Relaxed structures from a DFT study of a Ge vacancy near the interface of SiO2 on relaxed Si0.75Ge0.25(001)

They can include metastable forms and reference structures, such as a clean host or a free molecule. Learned potentials proposed many of the starting structures, and made any amorphous part.

A periodic cell (Ge23H4O72Si112, charge -1, net moment 1 μB), relaxed in r2SCAN:
211
Lattice="10.9898 0 0 0 10.9898 0 0.0872 0.6446 30.3031" pbc="T T T"
O 10.647 5.223 0.126
H 2.751 8.314 0.053
O 10.949 0.334 0.343
O 5.332 9.085 0.434
O 3.537 10.905 0.415
Ge 6.629 1.178 0.566
Ge 1.754 7.287 0.578
Si 4.731 4.684 0.744
Si 6.62 6.243 0.781
Si 9.898 10.159 0.836
Si 0.997 1.497 0.863
Si 9.536 4.339 0.918
Si 2.775 0.354 1.844
Si 5.797 8.21 1.758
Si 2.913 5.678 1.926
Si 5.615 2.867 1.978
Si 0.152 8.463 1.979
Si 8.226 0.182 2.078
Si 10.866 2.948 2.208
Si 8.271 5.636 2.317
Si 4.182 1.548 3.322
Si 1.483 4.314 3.304
Si 4.243 7.082 3.278
Si 6.97 9.639 3.306
Si 1.586 9.78 3.3
Si 9.768 7.114 3.409
Si 9.559 1.531 3.497
Si 6.949 4.139 3.497
Ge 0.094 0.112 4.687
Si 2.826 2.933 4.683
Ge 5.529 5.627 4.734
Si 2.917 8.416 4.733
Ge 5.52 11.017 4.689
Ge 0.177 5.683 4.791
Si 8.365 8.425 4.755
Si 8.304 2.886 4.896
Ge 6.914 1.442 6.134
Ge 1.466 1.546 6.089
Si 4.138 4.259 6.139
Si 9.715 4.293 6.135
Ge 6.949 7.059 6.129
Si 9.725 9.751 6.135
Si 4.234 9.653 6.232
Ge 1.655 7.033 6.27
Si 5.525 2.875 7.441
Si 0.063 2.917 7.471
Si 8.323 5.651 7.462
Si 0.096 8.398 7.508
Si 2.84 11.121 7.467
Si 8.343 11.115 7.492
Si 5.529 8.23 7.707
Si 3.061 5.599 7.77
Si 6.793 4.383 8.747
Si 4.139 1.562 8.824
Si 9.609 1.617 8.799
Si 1.435 4.259 8.81
Si 9.638 7.061 8.825
Si 1.435 9.807 8.837
Si 6.935 9.764 8.786
Si 5.1 5.939 9.579
Si 8.216 3.022 10.143
Si 2.784 2.939 10.185
Ge 11.002 5.636 10.164
Si 8.251 8.433 10.17
Si 2.788 8.477 10.233
Ge 5.542 11.161 10.168
Ge 10.988 11.204 10.195
Ge 6.672 7.028 11.329
Si 4.138 4.468 11.357
Si 9.585 9.798 11.532
Ge 1.413 1.619 11.612
Ge 6.905 1.635 11.578
Si 9.581 4.31 11.564
Ge 1.397 7.055 11.562
Si 4.141 9.829 11.577
Si 5.486 3.126 12.829
Si 8.139 5.711 12.799
Si 2.769 5.632 12.912
Si 5.47 8.423 12.906
Si 10.925 8.428 12.866
Si 2.819 11.215 12.944
Si 8.289 11.192 12.928
Si 10.98 3.004 12.971
Si 1.342 9.798 14.119
Si 4.209 1.699 14.221
Si 9.544 7.017 14.192
Si 6.922 9.765 14.222
Si 9.619 1.62 14.293
Si 6.823 4.445 14.288
Si 4.043 7.072 14.261
Si 1.403 4.313 14.369
Si 2.614 8.437 15.539
Si 8.236 3.053 15.571
Si 8.286 8.415 15.603
Ge 5.64 11.236 15.568
Ge 11.028 11.17 15.602
Si 2.775 2.878 15.71
Ge 5.425 5.84 15.75
Ge 10.981 5.771 15.718
Ge 3.722 10.194 16.637
Si 1.975 0.856 16.8
Si 10.075 9.368 16.806
Si 0.831 7.723 16.925
Si 7.078 1.608 16.96
Si 4.162 4.267 17.048
Ge 9.703 4.18 17.106
Si 6.848 7.28 17.101
H 10.713 3.119 17.566
O 8.309 0.997 17.905
O 7.495 6.164 18.093
H 3.948 9.818 18.091
Si 5.43 2.646 18.223
O 3.256 5.082 18.203
O 6.274 8.422 18.158
O 9.679 9.783 18.366
O 1.81 0.698 18.472
O 4.31 1.514 18.643
O 1.056 7.593 18.583
Si 8.694 5.431 18.883
Si 8.796 10.954 19.046
O 0.838 5.111 19.312
Si 2.875 1.511 19.386
O 2.21 2.963 19.405
Si 2.334 4.539 19.419
O 9.717 6.58 19.438
Si 0.329 6.611 19.643
Si 6.426 9.073 19.63
O 6.025 3.15 19.651
O 7.443 10.322 19.675
O 9.688 0.702 20.203
O 8.035 4.73 20.201
O 4.974 9.59 20.172
Si 6.589 4.209 20.709
O 6.963 7.991 20.732
O 5.51 5.407 20.84
O 3.138 1.046 20.904
O 2.932 4.925 20.865
O 3.761 7.383 20.886
O 0.724 6.933 21.177
Si 4.085 5.889 21.41
Si 4.173 8.861 21.385
Si 10.259 11.308 21.673
O 0.856 0.508 21.932
O 2.858 9.658 21.858
O 9.974 9.732 21.866
O 6.762 3.444 22.116
Si 2.438 11.213 22.097
Si 6.73 8.027 22.34
O 5.256 8.674 22.603
Si 0.431 6.653 22.738
O 9.457 1.139 22.809
O 6.874 6.535 22.922
O 4.041 5.846 23.022
O 10.93 5.159 23.134
O 10.12 7.502 23.141
O 7.825 8.927 23.096
Si 9.432 8.938 23.153
O 2.986 0.626 23.564
Si 6.36 3.092 23.635
O 1.753 6.992 23.621
O 5.014 2.222 23.728
Si 9.079 1.84 24.214
Si 3.098 6.328 24.25
O 7.514 2.174 24.263
O 9.936 3.177 24.366
Si 10.049 4.769 24.444
Si 7.048 5.871 24.389
O 6.206 4.487 24.453
O 8.603 5.485 24.55
O 9.843 9.57 24.547
Si 3.946 1.399 24.617
O 2.776 5.046 25.163
O 3.893 7.406 25.157
O 3.049 2.465 25.424
O 9.377 0.925 25.504
O 6.493 6.942 25.481
O 4.662 11.433 25.728
O 10.838 5.167 25.79
Si 10.057 10.495 25.814
O 0.665 10.647 26.005
Si 3.175 3.874 26.19
Si 5.137 7.52 26.198
O 5.244 9.064 26.673
O 4.629 4.078 26.864
Si 4.505 10.466 27.04
O 9.411 9.827 27.14
O 2.919 10.241 27.27
O 2.191 3.872 27.444
Si 10.598 5.115 27.382
Si 1.443 10.844 27.41
O 4.891 6.606 27.51
O 9.105 5.636 27.738
O 1.377 1.413 27.763
O 10.745 3.595 27.972
Si 5.167 5.084 28.012
O 0.699 6.131 28.035
O 6.735 4.716 28.127
Si 1.207 2.922 28.277
O 0.644 10 28.532
O 5.067 11.071 28.451
Si 10.078 9.515 28.583
Si 7.977 5.42 28.875
O 10.123 7.963 28.97
Si 0.345 6.953 29.397
O 4.473 4.924 29.464
H 7.421 2.36 29.633
O 7.413 6.798 29.556
O 9.274 10.296 29.739
O 1.589 2.963 29.837
O 8.582 4.457 30.045
Si 5.095 11.188 30.102

A periodic cell (Ge23H4O72Si112), relaxed in r2SCAN:
211
Lattice="10.9898 0 0 0 10.9898 0 0.0872 0.6446 30.3031" pbc="T T T"
H 2.675 8.389 0.117
O 10.619 5.261 0.159
O 10.91 0.357 0.354
O 3.505 10.932 0.417
O 5.3 9.118 0.452
Ge 6.591 1.21 0.576
Ge 1.694 7.329 0.604
Si 4.694 4.726 0.734
Si 6.593 6.272 0.779
Si 9.851 10.186 0.834
Si 0.962 1.521 0.855
Si 9.506 4.367 0.932
Si 2.736 0.378 1.838
Si 5.772 8.235 1.762
Si 2.876 5.719 1.925
Si 5.578 2.918 1.972
Si 0.074 8.489 2.008
Si 8.189 0.211 2.084
Si 10.841 2.972 2.211
Si 8.233 5.66 2.33
Si 4.14 1.605 3.298
Si 1.447 4.355 3.301
Si 4.211 7.113 3.28
Si 6.939 9.661 3.314
Si 1.534 9.804 3.293
Si 9.526 1.559 3.495
Si 6.912 4.175 3.515
Si 9.686 7.143 3.465
Ge 5.507 0.11 4.63
Ge 0.05 0.134 4.684
Si 2.785 2.974 4.677
Si 2.876 8.449 4.718
Ge 0.142 5.71 4.804
Ge 5.48 5.66 4.751
Si 8.256 8.441 4.838
Si 8.28 2.919 4.899
Ge 6.906 1.455 6.126
Ge 1.395 1.616 6.062
Si 4.13 4.262 6.148
Si 4.153 9.814 6.133
Si 9.698 9.758 6.139
Si 9.655 4.348 6.152
Ge 1.651 7.049 6.276
Ge 6.775 7.091 6.259
Si 2.778 0.228 7.424
Si 5.521 2.867 7.442
Si 0.027 2.967 7.472
Si 8.256 5.687 7.508
Si 0.087 8.407 7.503
Si 8.335 11.128 7.488
Si 5.31 8.507 7.722
Si 3.072 5.595 7.789
Si 4.133 1.565 8.823
Si 9.648 1.586 8.797
Si 1.442 4.261 8.827
Si 6.851 4.278 8.787
Si 9.639 7.066 8.828
Si 1.469 9.816 8.786
Si 6.913 9.813 8.814
Si 5.185 5.614 9.85
Si 3.052 8.504 9.965
Ge 5.57 0.23 10.2
Si 2.763 2.897 10.195
Si 8.295 2.968 10.17
Ge 0.043 5.658 10.165
Si 8.223 8.415 10.15
Ge 11.016 11.155 10.192
Ge 6.687 6.993 11.352
Ge 1.579 7.074 11.407
Si 4.127 4.293 11.496
Si 9.602 9.749 11.514
Si 4.19 9.822 11.542
Ge 1.411 1.572 11.622
Ge 6.973 1.621 11.615
Si 9.634 4.3 11.566
Si 8.174 5.671 12.803
Si 0.041 8.393 12.773
Si 5.546 3.037 12.913
Si 2.787 5.621 12.91
Si 5.483 8.403 12.902
Si 8.334 11.146 12.94
Si 2.84 11.171 12.929
Si 11.007 2.98 12.98
Si 9.626 6.988 14.138
Si 1.371 9.763 14.105
Si 4.246 1.614 14.249
Si 6.958 9.721 14.222
Si 9.649 1.591 14.3
Si 6.862 4.425 14.315
Si 4.069 7.046 14.26
Si 1.43 4.289 14.37
Si 2.634 8.404 15.533
Si 8.271 3.022 15.585
Si 8.349 8.371 15.568
Ge 0.074 11.137 15.594
Ge 5.675 11.168 15.598
Si 2.813 2.841 15.7
Ge 11.005 5.736 15.717
Ge 5.453 5.822 15.752
Ge 3.743 10.146 16.651
Si 2.007 0.824 16.8
Si 10.105 9.342 16.802
Si 0.852 7.694 16.922
Si 7.104 1.576 16.967
Si 4.191 4.242 17.043
Ge 9.736 4.146 17.119
Si 6.896 7.253 17.085
H 10.76 3.091 17.558
O 8.344 0.974 17.895
O 7.525 6.123 18.068
O 6.342 8.41 18.129
H 3.949 9.754 18.103
Si 5.453 2.622 18.228
O 3.266 5.066 18.17
O 9.701 9.759 18.354
O 1.837 0.671 18.467
O 4.331 1.487 18.626
O 1.078 7.568 18.573
Si 8.716 5.405 18.887
Si 8.826 10.934 19.045
O 0.854 5.09 19.29
Si 2.899 1.495 19.379
O 2.234 2.946 19.364
Si 2.352 4.523 19.396
O 9.736 6.561 19.422
Si 0.348 6.587 19.637
Si 6.458 9.053 19.615
O 6.042 3.134 19.651
O 7.468 10.307 19.667
O 4.996 9.561 20.133
O 9.716 0.691 20.192
O 8.047 4.713 20.199
Si 6.597 4.202 20.71
O 6.987 7.97 20.717
O 2.952 4.908 20.838
O 5.521 5.404 20.821
O 3.165 1.053 20.9
O 3.765 7.373 20.866
O 0.741 6.903 21.168
Si 4.094 5.882 21.395
Si 4.188 8.852 21.357
Si 10.282 11.317 21.673
O 2.879 9.66 21.827
O 0.88 0.512 21.914
O 9.989 9.746 21.876
O 6.756 3.448 22.12
Si 2.46 11.211 22.087
Si 6.742 8.018 22.326
O 5.269 8.67 22.574
Si 0.437 6.644 22.733
O 9.488 1.17 22.797
O 6.873 6.53 22.92
O 4.04 5.838 23.006
O 10.936 5.155 23.145
O 10.122 7.497 23.11
O 7.833 8.925 23.079
Si 9.439 8.934 23.149
O 3 0.618 23.558
Si 6.362 3.095 23.643
O 1.758 6.995 23.61
O 5.014 2.229 23.743
Si 9.087 1.849 24.208
Si 3.103 6.33 24.236
O 7.52 2.171 24.25
O 9.933 3.188 24.398
Si 7.05 5.878 24.392
O 6.215 4.489 24.464
Si 10.05 4.78 24.456
Si 3.941 1.402 24.62
O 8.607 5.503 24.553
O 9.844 9.541 24.556
O 3.899 7.413 25.135
O 2.781 5.053 25.156
O 3.032 2.467 25.419
O 9.377 0.915 25.485
O 6.494 6.953 25.481
O 4.645 11.439 25.739
O 10.833 5.193 25.803
Si 10.049 10.487 25.808
O 0.656 10.639 26.014
Si 3.16 3.877 26.183
Si 5.132 7.529 26.189
O 5.226 9.07 26.681
O 4.609 4.073 26.875
Si 4.487 10.471 27.047
O 9.389 9.838 27.14
O 2.903 10.251 27.298
O 2.164 3.883 27.43
Si 10.58 5.133 27.39
Si 1.425 10.851 27.421
O 4.874 6.613 27.497
O 9.085 5.652 27.749
O 1.352 1.422 27.768
O 10.72 3.611 27.978
Si 5.143 5.095 28.008
O 6.71 4.728 28.147
O 0.676 6.146 28.064
Si 1.183 2.935 28.268
O 0.616 10.017 28.548
O 5.053 11.084 28.459
Si 10.048 9.536 28.584
Si 7.954 5.44 28.88
O 10.086 7.984 28.983
Si 0.307 6.979 29.411
O 4.44 4.954 29.463
O 7.393 6.82 29.564
H 7.404 2.39 29.655
O 9.237 10.318 29.739
O 1.561 2.981 29.832
O 8.556 4.484 30.062
Si 5.064 11.214 30.103

A periodic cell (Ge23H4O72Si112), relaxed in r2SCAN:
211
Lattice="10.9898 0 0 0 10.9898 0 0.0872 0.6446 30.3031" pbc="T T T"
H 2.724 8.348 0.081
O 10.635 5.244 0.161
O 10.904 0.366 0.35
O 3.505 10.98 0.387
O 5.271 9.142 0.5
Ge 6.622 1.182 0.593
Ge 1.729 7.31 0.585
Si 4.697 4.711 0.728
Si 6.564 6.285 0.755
Si 9.859 10.182 0.828
Si 0.94 1.544 0.853
Si 9.493 4.372 0.919
Si 2.741 0.419 1.812
Si 5.761 8.246 1.791
Si 2.883 5.691 1.931
Si 5.612 2.908 1.958
Si 0.108 8.489 1.959
Si 8.197 0.167 2.128
Si 10.797 2.965 2.224
Si 8.196 5.672 2.288
Si 1.539 9.836 3.245
Si 4.162 1.616 3.289
Si 1.431 4.333 3.295
Si 4.22 7.091 3.288
Si 9.669 7.155 3.359
Si 6.926 9.662 3.403
Si 9.499 1.552 3.534
Si 6.927 4.163 3.503
Ge 0.053 0.132 4.681
Ge 5.517 0.204 4.726
Si 2.802 2.96 4.668
Ge 0.042 5.711 4.692
Si 2.868 8.477 4.651
Ge 5.507 5.629 4.753
Si 8.318 8.377 4.838
Si 8.266 2.935 4.947
Ge 1.471 1.547 6.056
Si 4.085 4.306 6.141
Ge 1.428 7.144 6.053
Si 4.189 9.767 6.103
Si 9.642 9.814 6.138
Si 9.706 4.315 6.173
Ge 6.825 1.691 6.338
Ge 6.985 6.871 6.268
Si 0.11 2.92 7.436
Si 2.734 5.713 7.435
Si 2.825 11.139 7.45
Si 8.286 0.202 7.509
Si 5.558 8.394 7.468
Si 0.034 8.463 7.477
Si 5.403 3.187 7.761
Si 8.385 5.433 7.778
Si 4.099 1.573 8.831
Si 9.685 1.612 8.778
Si 1.433 4.298 8.81
Si 4.157 7.015 8.778
Si 9.69 7.06 8.83
Si 1.451 9.788 8.806
Si 6.926 9.779 8.808
Si 8.393 3.221 9.93
Si 5.457 5.38 9.892
Si 8.26 8.393 10.145
Ge 5.557 0.219 10.163
Si 2.754 2.919 10.19
Ge 0.078 5.684 10.2
Si 2.847 8.43 10.181
Ge 0.032 11.161 10.193
Ge 7.001 1.766 11.415
Ge 6.848 6.866 11.365
Si 4.138 4.286 11.506
Si 4.206 9.793 11.543
Si 9.598 9.766 11.514
Ge 1.429 1.572 11.621
Si 9.685 4.3 11.563
Ge 1.473 7.066 11.589
Si 5.52 8.338 12.849
Si 8.324 11.233 12.844
Si 5.563 3.026 12.884
Si 2.806 5.617 12.949
Si 8.268 5.646 12.868
Si 10.963 8.411 12.864
Si 2.873 11.161 12.925
Si 0.043 2.96 12.985
Si 6.976 9.741 14.142
Si 1.38 9.78 14.112
Si 4.279 1.6 14.235
Si 9.633 6.988 14.227
Si 9.647 1.595 14.289
Si 6.881 4.404 14.31
Si 4.104 7.041 14.27
Si 1.451 4.274 14.389
Si 2.648 8.407 15.524
Si 8.277 3.01 15.592
Si 8.338 8.412 15.573
Ge 0.081 11.146 15.598
Ge 5.688 11.142 15.574
Si 2.849 2.829 15.695
Ge 0.047 5.724 15.758
Ge 5.486 5.811 15.756
Ge 3.758 10.14 16.648
Si 2.026 0.823 16.798
Si 10.119 9.345 16.808
Si 0.875 7.693 16.933
Si 7.116 1.55 16.957
Si 4.219 4.232 17.041
Ge 9.741 4.132 17.136
Si 6.897 7.275 17.089
H 10.752 3.07 17.588
O 8.355 0.955 17.89
O 7.561 6.154 18.059
O 6.321 8.407 18.147
H 3.968 9.748 18.1
Si 5.474 2.607 18.227
O 3.289 5.056 18.163
O 9.722 9.755 18.364
O 1.855 0.668 18.464
O 4.349 1.484 18.646
O 1.106 7.583 18.585
Si 8.731 5.418 18.891
Si 8.837 10.926 19.049
O 0.872 5.096 19.27
Si 2.909 1.493 19.384
O 2.244 2.945 19.359
Si 2.366 4.521 19.386
O 9.76 6.568 19.421
O 6.085 3.131 19.636
Si 0.371 6.591 19.636
Si 6.456 9.056 19.627
O 7.479 10.3 19.669
O 5 9.576 20.149
O 9.719 0.691 20.196
O 8.054 4.739 20.207
Si 6.609 4.203 20.708
O 6.984 7.976 20.733
O 2.958 4.909 20.83
O 5.522 5.394 20.816
O 3.157 1.053 20.908
O 3.781 7.375 20.861
O 0.758 6.891 21.171
Si 4.099 5.882 21.39
Si 4.189 8.854 21.363
Si 10.277 11.315 21.68
O 2.872 9.654 21.826
O 0.875 0.504 21.927
O 9.977 9.744 21.878
O 6.758 3.444 22.118
Si 2.456 11.204 22.093
Si 6.738 8.024 22.341
O 5.264 8.678 22.587
Si 0.43 6.628 22.73
O 9.483 1.171 22.8
O 6.86 6.532 22.927
O 4.035 5.84 23
O 10.92 5.139 23.133
O 10.111 7.482 23.092
O 7.832 8.922 23.101
Si 9.441 8.925 23.152
O 3.002 0.602 23.563
Si 6.356 3.091 23.64
O 1.743 6.976 23.619
O 5.011 2.22 23.741
Si 9.082 1.841 24.216
Si 3.095 6.318 24.234
O 7.517 2.175 24.255
O 9.935 3.176 24.421
Si 7.036 5.87 24.394
O 6.196 4.484 24.459
Si 10.04 4.77 24.45
O 8.591 5.483 24.546
Si 3.944 1.389 24.623
O 9.876 9.521 24.556
O 2.783 5.03 25.143
O 3.886 7.401 25.137
O 3.028 2.445 25.426
O 9.358 0.889 25.483
O 6.482 6.941 25.489
O 4.657 11.428 25.741
O 10.825 5.213 25.787
Si 10.053 10.473 25.81
O 0.655 10.652 26.024
Si 3.153 3.86 26.181
Si 5.117 7.517 26.192
O 5.21 9.056 26.689
O 4.601 4.052 26.875
O 9.397 9.813 27.139
Si 4.49 10.468 27.053
O 2.904 10.274 27.31
O 2.151 3.881 27.423
Si 10.565 5.149 27.374
Si 1.42 10.861 27.433
O 4.853 6.596 27.497
O 9.072 5.676 27.731
O 1.33 1.429 27.792
O 10.698 3.623 27.953
Si 5.133 5.079 28.005
O 6.704 4.726 28.135
O 0.665 6.151 28.053
Si 1.157 2.95 28.265
O 5.07 11.069 28.465
Si 10.05 9.529 28.591
O 0.618 10.012 28.553
Si 7.942 5.454 28.862
O 10.091 7.984 29.015
Si 0.316 6.969 29.414
O 4.434 4.931 29.461
O 7.368 6.832 29.54
H 7.484 2.338 29.691
O 9.233 10.327 29.732
O 1.515 3.024 29.834
O 8.553 4.498 30.038
Si 5.068 11.225 30.106

A periodic cell (Ge23H4O72Si112), relaxed in r2SCAN:
211
Lattice="10.9898 0 0 0 10.9898 0 0.0872 0.6446 30.3031" pbc="T T T"
H 2.725 8.346 0.071
O 10.619 5.265 0.165
O 10.923 0.373 0.339
O 3.512 10.945 0.418
O 5.296 9.118 0.457
Ge 6.601 1.203 0.569
Ge 1.721 7.318 0.577
Si 4.69 4.711 0.736
Si 6.575 6.264 0.773
Si 9.868 10.194 0.808
Si 0.962 1.541 0.861
Si 9.506 4.365 0.93
Si 2.742 0.399 1.835
Si 5.772 8.239 1.767
Si 2.872 5.703 1.927
Si 5.592 2.904 1.969
Si 0.107 8.496 1.96
Si 8.203 0.208 2.078
Si 10.829 2.969 2.23
Si 8.207 5.644 2.316
Si 4.15 1.612 3.31
Si 1.443 4.344 3.315
Si 4.215 7.102 3.274
Si 6.936 9.688 3.324
Si 1.541 9.823 3.277
Si 9.685 7.149 3.365
Si 9.525 1.549 3.52
Si 6.927 4.132 3.522
Ge 0.062 0.136 4.706
Ge 5.51 0.144 4.683
Si 2.807 2.976 4.701
Ge 5.515 5.647 4.722
Ge 0.048 5.703 4.728
Si 2.874 8.46 4.688
Si 8.327 8.454 4.763
Si 8.274 2.879 4.957
Ge 1.44 1.583 6.095
Si 4.147 4.3 6.144
Ge 6.947 7.045 6.13
Ge 1.473 7.101 6.116
Si 4.18 9.784 6.136
Si 9.663 4.32 6.18
Si 9.666 9.788 6.157
Ge 6.876 1.491 6.278
Si 2.823 0.185 7.477
Si 0.045 2.935 7.493
Si 2.817 5.673 7.502
Si 0.049 8.445 7.506
Si 5.549 8.422 7.519
Si 5.517 3.008 7.594
Si 8.303 5.686 7.557
Si 8.302 11.058 7.615
Si 9.637 1.582 8.845
Si 1.469 4.263 8.813
Si 1.419 9.827 8.826
Si 4.173 1.553 8.86
Si 4.157 7.077 8.87
Si 9.68 7.062 8.88
Si 6.898 4.437 9
Si 6.967 9.603 9.002
Si 2.827 2.939 10.197
Si 8.301 2.973 10.211
Ge 0.079 5.62 10.167
Si 2.769 8.453 10.172
Ge 5.571 11.131 10.218
Ge 0.034 11.187 10.22
Ge 5.52 5.942 10.513
Si 8.325 8.17 10.468
Ge 1.452 1.612 11.619
Ge 6.955 1.592 11.626
Si 4.127 4.318 11.589
Si 9.655 4.323 11.574
Ge 1.439 7.03 11.594
Si 4.154 9.756 11.551
Si 9.648 9.757 11.565
Si 8.304 5.947 12.651
Si 5.445 8.196 12.771
Si 5.562 3.049 12.938
Si 11.019 8.432 12.906
Si 2.885 11.186 12.949
Si 11.011 2.979 13.011
Si 2.737 5.572 13.002
Si 8.323 11.119 12.954
Si 6.943 9.59 14.126
Si 1.413 9.81 14.148
Si 6.92 4.57 14.173
Si 9.668 7.008 14.231
Si 4.286 1.611 14.273
Si 9.636 1.59 14.308
Si 4.053 7.015 14.284
Si 1.411 4.25 14.447
Si 8.261 3.09 15.519
Ge 5.683 11.085 15.548
Si 2.649 8.419 15.553
Si 8.329 8.363 15.6
Ge 0.083 11.162 15.623
Si 2.836 2.814 15.732
Ge 5.49 5.819 15.739
Ge 11.019 5.719 15.791
Ge 3.765 10.132 16.688
Si 2.027 0.812 16.84
Si 10.098 9.357 16.801
Si 7.108 1.565 16.884
Si 0.857 7.706 16.94
Si 4.225 4.232 17.029
Ge 9.701 4.137 17.142
Si 6.888 7.257 17.121
H 10.708 3.064 17.574
O 8.361 1.009 17.836
O 7.514 6.133 18.114
H 3.985 9.751 18.138
Si 5.48 2.607 18.199
O 3.315 5.079 18.154
O 6.321 8.41 18.162
O 9.691 9.783 18.349
O 1.872 0.668 18.506
O 1.092 7.605 18.591
O 4.375 1.487 18.675
Si 8.718 5.415 18.914
Si 8.818 10.976 19.009
O 0.885 5.107 19.246
O 2.274 2.965 19.346
Si 2.931 1.51 19.405
Si 2.384 4.543 19.371
O 9.758 6.567 19.415
O 6.149 3.158 19.571
Si 0.369 6.593 19.63
Si 6.459 9.093 19.627
O 7.448 10.366 19.622
O 9.706 0.721 20.167
O 5.002 9.6 20.159
O 8.078 4.748 20.256
Si 6.614 4.205 20.694
O 7.015 8.041 20.748
O 2.962 4.936 20.819
O 5.527 5.397 20.8
O 3.165 1.089 20.937
O 3.801 7.394 20.878
O 0.763 6.88 21.166
Si 4.111 5.894 21.388
Si 4.199 8.877 21.377
Si 10.265 11.328 21.647
O 2.878 9.674 21.832
O 9.949 9.758 21.844
O 0.865 0.504 21.9
O 6.71 3.42 22.092
Si 2.445 11.22 22.098
Si 6.752 8.058 22.354
O 5.278 8.711 22.599
Si 0.439 6.632 22.727
O 9.478 1.186 22.772
O 6.86 6.554 22.917
O 4.045 5.837 22.999
O 10.927 5.148 23.142
O 10.125 7.499 23.075
O 7.848 8.934 23.141
Si 9.459 8.944 23.14
O 2.97 0.617 23.577
Si 6.336 3.092 23.624
O 1.755 6.98 23.612
O 4.982 2.238 23.75
Si 9.063 1.845 24.188
O 7.496 2.164 24.223
Si 3.104 6.317 24.231
O 9.905 3.184 24.403
O 6.211 4.492 24.437
Si 7.043 5.882 24.381
Si 10.037 4.775 24.451
O 8.6 5.511 24.54
O 9.948 9.549 24.524
Si 3.924 1.397 24.631
O 2.784 5.03 25.141
O 3.893 7.397 25.14
O 3.018 2.448 25.45
O 9.336 0.892 25.454
O 6.487 6.942 25.484
O 4.649 11.43 25.735
O 10.824 5.188 25.796
Si 10.069 10.498 25.789
O 0.662 10.722 26.024
Si 3.158 3.871 26.189
Si 5.126 7.519 26.193
O 5.222 9.06 26.681
O 4.612 4.068 26.87
Si 4.489 10.465 27.045
O 9.414 9.819 27.11
O 2.905 10.25 27.292
O 2.169 3.901 27.441
Si 10.573 5.126 27.384
Si 1.437 10.874 27.433
O 4.872 6.604 27.505
O 9.079 5.646 27.743
O 1.398 1.434 27.83
O 10.723 3.604 27.969
Si 5.142 5.084 28.011
O 0.667 6.139 28.058
O 6.708 4.715 28.151
Si 1.193 2.955 28.287
O 0.625 10.016 28.538
O 5.054 11.077 28.458
Si 10.057 9.534 28.566
Si 7.953 5.43 28.879
O 10.091 7.987 28.983
Si 0.309 6.974 29.406
O 4.438 4.936 29.465
H 7.404 2.387 29.645
O 7.389 6.809 29.563
O 9.248 10.335 29.711
O 1.55 3.037 29.856
O 8.567 4.474 30.054
Si 5.067 11.214 30.101
